Relaxed structures: Pm-3m TiRu(110) on C2/c Ta6S(10-1)

6 cells of TiRu(110) on 1 of Ta6S(10-1), with [1-11] along [010]; the film is strained by −0.7% and −0.9% in the plane and +0.7% along its normal. The learned potential PET-MAD placed the film on the substrate, for up to three pairs of terminations. DFT then relaxed up to 6 Å on each side of the interface, with the rest of the substrate held and the rest of the film rigid, and the same atoms of each slab alone.

The interface (36 Ru, 8 S, 48 Ta and 36 Ti atoms), relaxed in r2SCAN+rVV10:
128
Lattice="5.2564 0 0 0 14.9043 0 0 0 38.4" pbc="T T F"
Ta 1.663 7.239 7.311
Ta 0.967 14.69 7.315
Ta 3.519 1.133 7.407
Ta 4.369 8.583 7.404
S 3.046 3.666 7.562
S 4.835 11.116 7.561
Ta 4.354 5.751 8.092
Ta 3.534 13.203 8.093
Ta 0.921 2.428 8.298
Ta 1.712 9.882 8.298
Ta 1.641 5.152 9.275
Ta 0.994 12.605 9.276
Ta 4.826 0.278 9.692
Ta 3.058 7.731 9.689
Ta 2.205 0.318 9.767
Ta 0.422 7.769 9.764
Ta 3.569 2.884 9.977
Ta 4.319 10.335 9.976
Ta 4.39 5.485 11.089
Ta 3.491 12.935 11.087
Ta 0.794 2.384 11.375
Ta 1.838 9.837 11.373
S 2.171 4.42 11.534
S 0.458 11.873 11.534
Ta 1.819 6.816 11.976
Ta 0.807 14.267 11.978
Ta 3.576 0.749 12.278
Ta 4.308 8.201 12.278
Ta 3.576 3.283 13.235
Ta 4.308 10.735 13.235
Ta 0.798 4.667 13.542
Ta 1.824 12.114 13.556
S 0.445 7.083 13.995
S 2.192 14.531 14
Ta 0.806 1.651 14.174
Ta 1.816 9.115 14.167
Ta 3.509 5.984 14.424
Ta 4.367 13.42 14.451
Ta 3.583 1.142 15.62
Ta 4.299 8.585 15.579
Ta 2.217 3.74 15.77
Ta 4.836 3.769 15.827
Ta 0.396 11.169 15.789
Ta 3.033 11.193 15.862
Ta 0.991 6.347 16.229
Ta 1.616 13.796 16.253
Ta 0.905 1.542 17.234
Ta 1.724 8.985 17.36
Ta 4.298 13.221 17.565
Ta 3.515 5.756 17.661
S 4.899 7.763 17.928
S 2.926 0.381 18.107
Ta 3.643 2.885 18.058
Ta 4.284 10.281 18.108
Ta 0.968 4.238 18.215
Ta 1.576 11.689 18.275
Ti 1.178 7.111 19.904
Ti 1.05 14.557 19.866
Ru 3.754 7.264 20.121
Ru 0.172 2.229 20.202
Ru 3.802 14.566 20.246
Ti 2.717 2.103 20.331
Ti 4.559 4.688 20.318
Ru 0.319 9.736 20.328
Ti 2.83 9.654 20.322
Ti 4.699 12.148 20.329
Ru 2.052 4.728 20.356
Ru 2.11 12.187 20.528
Ru 1.992 0.943 22.423
Ti 4.662 0.944 22.369
Ru 0.264 5.945 22.402
Ti 2.885 5.959 22.412
Ru 2.04 8.383 22.409
Ti 4.68 8.379 22.392
Ti 1.107 3.433 22.463
Ru 3.756 3.427 22.456
Ti 1.151 10.874 22.515
Ru 3.806 10.873 22.501
Ru 0.272 13.403 22.454
Ti 2.9 13.434 22.466
Ru 0.264 2.199 24.611
Ti 2.899 2.2 24.602
Ru 2.01 4.689 24.604
Ti 4.639 4.694 24.607
Ti 1.147 7.165 24.603
Ru 3.779 7.164 24.604
Ru 0.283 9.634 24.622
Ti 2.916 9.637 24.616
Ru 2.025 12.14 24.633
Ti 4.65 12.147 24.621
Ti 1.137 14.631 24.616
Ru 3.771 14.632 24.616
Ru 2.022 0.958 26.769
Ti 4.648 0.959 26.794
Ti 1.144 3.443 26.794
Ru 3.775 3.442 26.769
Ru 0.27 5.926 26.769
Ti 2.896 5.927 26.794
Ru 2.022 8.41 26.769
Ti 4.648 8.411 26.794
Ti 1.144 10.895 26.794
Ru 3.775 10.894 26.769
Ru 0.27 13.378 26.769
Ti 2.896 13.379 26.794
Ru 0.271 2.2 28.948
Ru 2.023 4.684 28.948
Ru 3.775 7.168 28.948
Ru 0.271 9.653 28.948
Ru 2.023 12.137 28.948
Ru 3.775 14.621 28.948
Ti 2.9 2.206 29.013
Ti 4.652 4.69 29.013
Ti 1.147 7.174 29.013
Ti 2.9 9.658 29.013
Ti 4.652 12.142 29.013
Ti 1.147 14.626 29.013
Ru 2.026 0.957 30.991
Ru 3.778 3.441 30.991
Ru 0.274 5.925 30.991
Ru 2.026 8.409 30.991
Ru 3.778 10.893 30.991
Ru 0.274 13.377 30.991
Ti 4.653 0.964 31.164
Ti 1.149 3.448 31.164
Ti 2.901 5.932 31.164
Ti 4.653 8.416 31.164
Ti 1.149 10.9 31.164
Ti 2.901 13.384 31.164

The strained slab of Pm-3m TiRu(110) alone (36 Ru and 36 Ti atoms), relaxed in r2SCAN+rVV10:
72
Lattice="5.2564 0 0 0 14.9043 0 0 0 24" pbc="T T F"
Ti 2.89 2.2 6.532
Ti 4.641 4.684 6.531
Ti 1.137 7.168 6.532
Ti 2.889 9.653 6.531
Ti 4.641 12.136 6.531
Ti 1.138 14.619 6.531
Ru 0.259 2.203 6.702
Ru 2.012 4.687 6.702
Ru 3.764 7.171 6.702
Ru 0.259 9.655 6.702
Ru 2.012 12.139 6.702
Ru 3.764 14.623 6.702
Ru 2.013 0.96 8.749
Ti 4.642 0.96 8.707
Ti 1.137 3.444 8.707
Ru 3.765 3.444 8.749
Ru 0.261 5.928 8.748
Ti 2.889 5.928 8.707
Ru 2.013 8.412 8.748
Ti 4.641 8.412 8.707
Ti 1.137 10.896 8.707
Ru 3.765 10.896 8.749
Ru 0.261 13.38 8.748
Ti 2.889 13.38 8.707
Ru 0.261 2.202 10.918
Ti 2.889 2.202 10.906
Ru 2.013 4.686 10.918
Ti 4.641 4.686 10.907
Ti 1.137 7.17 10.907
Ru 3.765 7.17 10.918
Ru 0.261 9.654 10.918
Ti 2.889 9.654 10.907
Ru 2.013 12.138 10.918
Ti 4.641 12.139 10.907
Ti 1.137 14.622 10.907
Ru 3.765 14.622 10.918
Ru 2.014 0.959 13.065
Ti 4.639 0.96 13.09
Ti 1.135 3.445 13.09
Ru 3.766 3.443 13.065
Ru 0.262 5.928 13.065
Ti 2.887 5.929 13.09
Ru 2.014 8.412 13.065
Ti 4.639 8.413 13.09
Ti 1.135 10.897 13.09
Ru 3.766 10.896 13.065
Ru 0.262 13.38 13.065
Ti 2.887 13.381 13.09
Ru 0.262 2.202 15.244
Ru 2.014 4.686 15.244
Ru 3.767 7.17 15.244
Ru 0.262 9.654 15.244
Ru 2.014 12.138 15.244
Ru 3.767 14.622 15.244
Ti 2.891 2.207 15.309
Ti 4.643 4.691 15.309
Ti 1.139 7.175 15.309
Ti 2.891 9.659 15.309
Ti 4.643 12.143 15.309
Ti 1.139 14.627 15.309
Ru 2.018 0.958 17.287
Ru 3.77 3.442 17.287
Ru 0.265 5.926 17.287
Ru 2.018 8.411 17.287
Ru 3.77 10.895 17.287
Ru 0.265 13.379 17.287
Ti 4.644 0.965 17.46
Ti 1.14 3.449 17.46
Ti 2.892 5.934 17.46
Ti 4.644 8.418 17.46
Ti 1.14 10.902 17.46
Ti 2.892 13.386 17.46
